Relaxed structures: Sn3O4

A uniaxial stress strained Sn3O4 along [001]. Positive strain is tensile. The atoms and the rest of the lattice relaxed, so that the only stress is the imposed one.

Sn3O4 (P21/c), relaxed in LDA (VASP):
{"group": "P2_1/c", "cell": {"a": 7.939, "b": 4.81, "c": 5.755, "beta": 94.43}, "sites": [["O", "4e", 0.0991, 0.1969, 0.7233], ["O", "4e", 0.2383, 0.6783, 0.5003], ["Sn", "2a", 0, 0, 0], ["Sn", "4e", 0.3351, 0.0033, 0.7052]]}

Sn3O4 (P21/c), -1% uniaxial strain along [001], relaxed in r2SCAN+rVV10 (our DFT code):
{"group": "P2_1/c", "cell": {"a": 8.169, "b": 4.878, "c": 5.691, "beta": 95.29}, "sites": [["O", "4e", 0.0959, 0.1954, 0.723], ["O", "4e", 0.2311, 0.6779, 0.506], ["Sn", "2a", 0, 0, 0], ["Sn", "4e", 0.3254, 0.0018, 0.7099]]}

Sn3O4 (P21/c), -1% uniaxial strain along [001], relaxed in rVV10 (our DFT code):
{"group": "P2_1/c", "cell": {"a": 8.318, "b": 4.997, "c": 5.814, "beta": 95.41}, "sites": [["O", "4e", 0.0948, 0.1949, 0.7225], ["O", "4e", 0.2333, 0.6704, 0.508], ["Sn", "2a", 0, 0, 0], ["Sn", "4e", 0.3236, 0.0015, 0.7055]]}

Sn3O4 (P21/c), -1% uniaxial strain along [001], relaxed in LDA (VASP):
{"group": "P2_1/c", "cell": {"a": 7.954, "b": 4.844, "c": 5.695, "beta": 94.8}, "sites": [["O", "4e", 0.0988, 0.1954, 0.7219], ["O", "4e", 0.2382, 0.6768, 0.5026], ["Sn", "2a", 0, 0, 0], ["Sn", "4e", 0.3346, 0.0034, 0.7054]]}

Sn3O4 (P21/c), +1% uniaxial strain along [001], relaxed in r2SCAN+rVV10 (our DFT code):
{"group": "P2_1/c", "cell": {"a": 8.127, "b": 4.813, "c": 5.805, "beta": 94.51}, "sites": [["O", "4e", 0.0969, 0.1992, 0.7258], ["O", "4e", 0.2313, 0.6818, 0.5005], ["Sn", "2a", 0, 0, 0], ["Sn", "4e", 0.3267, 0.0016, 0.7086]]}

Sn3O4 (P21/c), +1% uniaxial strain along [001], relaxed in rVV10 (our DFT code):
{"group": "P2_1/c", "cell": {"a": 8.291, "b": 4.931, "c": 5.931, "beta": 94.69}, "sites": [["O", "4e", 0.0959, 0.1992, 0.7259], ["O", "4e", 0.2329, 0.6746, 0.5025], ["Sn", "2a", 0, 0, 0], ["Sn", "4e", 0.3244, 0.0015, 0.705]]}

Sn3O4 (P21/c), +1% uniaxial strain along [001], relaxed in LDA (VASP):
{"group": "P2_1/c", "cell": {"a": 7.926, "b": 4.779, "c": 5.81, "beta": 94.13}, "sites": [["O", "4e", 0.0993, 0.1982, 0.7243], ["O", "4e", 0.2384, 0.6795, 0.4986], ["Sn", "2a", 0, 0, 0], ["Sn", "4e", 0.3354, 0.0031, 0.7052]]}

Sn3O4 (P21/c), +2% uniaxial strain along [001], relaxed in r2SCAN+rVV10 (our DFT code):
{"group": "P2_1/c", "cell": {"a": 8.11, "b": 4.782, "c": 5.863, "beta": 94.16}, "sites": [["O", "4e", 0.0971, 0.2004, 0.7266], ["O", "4e", 0.2315, 0.6831, 0.4985], ["Sn", "2a", 0, 0, 0], ["Sn", "4e", 0.3272, 0.0014, 0.7082]]}

Sn3O4 (P21/c), +2% uniaxial strain along [001], relaxed in rVV10 (our DFT code):
{"group": "P2_1/c", "cell": {"a": 8.276, "b": 4.899, "c": 5.989, "beta": 94.32}, "sites": [["O", "4e", 0.0962, 0.2006, 0.7268], ["O", "4e", 0.233, 0.6761, 0.5002], ["Sn", "2a", 0, 0, 0], ["Sn", "4e", 0.3248, 0.0014, 0.7046]]}

Sn3O4 (P21/c), +2% uniaxial strain along [001], relaxed in LDA (VASP):
{"group": "P2_1/c", "cell": {"a": 7.912, "b": 4.747, "c": 5.868, "beta": 93.78}, "sites": [["O", "4e", 0.0994, 0.1992, 0.7251], ["O", "4e", 0.2387, 0.6804, 0.4968], ["Sn", "2a", 0, 0, 0], ["Sn", "4e", 0.3358, 0.0029, 0.7048]]}

Sn3O4 (P21/c), +2% uniaxial strain along [001], other dimensions held, relaxed in r2SCAN+rVV10 (our DFT code):
{"group": "P2_1/c", "cell": {"a": 8.148, "b": 4.844, "c": 5.865, "beta": 94.98}, "sites": [["O", "4e", 0.096, 0.2, 0.728], ["O", "4e", 0.2299, 0.6814, 0.5019], ["Sn", "2a", 0, 0, 0], ["Sn", "4e", 0.3241, 0.5003, 0.2113]]}

Sn3O4 (P21/c), +2% uniaxial strain along [001], other dimensions held, relaxed in rVV10 (our DFT code):
{"group": "P2_1/c", "cell": {"a": 8.307, "b": 4.963, "c": 5.992, "beta": 95.13}, "sites": [["O", "4e", 0.0954, 0.2007, 0.7285], ["O", "4e", 0.2316, 0.6749, 0.5032], ["Sn", "2a", 0, 0, 0], ["Sn", "4e", 0.3221, 0.5003, 0.2074]]}

Sn3O4 (P21/c), +2% uniaxial strain along [001], other dimensions held, relaxed in LDA (VASP):
{"group": "P2_1/c", "cell": {"a": 7.941, "b": 4.809, "c": 5.869, "beta": 94.52}, "sites": [["O", "4e", 0.0985, 0.1997, 0.7265], ["O", "4e", 0.2371, 0.6793, 0.4989], ["Sn", "2a", 0, 0, 0], ["Sn", "4e", 0.3329, 0.0012, 0.7068]]}
